Relaxed crystal structures

HfOF2 (P4/mmm), relaxed in r2SCAN:
{"group": "P4/mmm", "cell": {"a": 4.15, "c": 3.943}, "sites": [["Hf", "1a", 0, 0, 0], ["O", "1b", 0, 0, 0.5], ["F", "2f", 0, 0.5, 0]]}

Lu2(BO3)F3 (R32), relaxed in r2SCAN:
{"group": "R32", "cell": {"a": 5.014, "c": 15.944}, "sites": [["Lu", "6c", 0, 0, 0.2541], ["B", "3a", 0, 0, 0], ["O", "9d", 0.2753, 0, 0], ["F", "9e", 0.6481, 0, 0.5]]}

Lu2(BO3)F3 (R32), relaxed in HSE06:
{"group": "R32", "cell": {"a": 5.026, "c": 16.103}, "sites": [["Lu", "6c", 0, 0, 0.2541], ["B", "3a", 0, 0, 0], ["O", "9d", 0.2742, 0, 0], ["F", "9e", 0.6444, 0, 0.5]]}

Lu2(O2)F4 (P-1), relaxed in r2SCAN:
{"group": "P-1", "cell": {"a": 3.741, "b": 6.896, "c": 4.244, "alpha": 89.99, "beta": 92.16, "gamma": 83.64}, "sites": [["Lu", "2i", 0.2988, 0.2506, 0.0215], ["O", "2i", 0.1484, 0.9515, 0.1075], ["F", "2i", 0.7761, 0.4113, 0.1129], ["F", "2i", 0.3619, 0.2538, 0.5256]]}

TaO2F (P4/mmm), relaxed in r2SCAN:
{"group": "P4/mmm", "cell": {"a": 3.855, "c": 4.065}, "sites": [["Ta", "1a", 0, 0, 0], ["F", "1b", 0, 0, 0.5], ["O", "2f", 0, 0.5, 0]]}

HfOF2 (P3121), relaxed in r2SCAN:
{"group": "P3_121", "cell": {"a": 5.777, "c": 6.92}, "sites": [["Hf", "3a", 0.3059, 0, "1/3"], ["O", "3b", 0.8119, 0, "5/6"], ["F", "6c", 0.6911, 0.1923, 0.4748]]}

RbLu2O2F3 (Cmmm), relaxed in r2SCAN:
{"group": "Cmmm", "cell": {"a": 13.837, "b": 4.325, "c": 4.308}, "sites": [["Rb", "2c", 0.5, 0, 0.5], ["Lu", "4g", 0.1636, 0, 0], ["O", "4g", 0.319, 0, 0], ["F", "2a", 0, 0, 0], ["F", "4h", 0.1342, 0, 0.5]]}
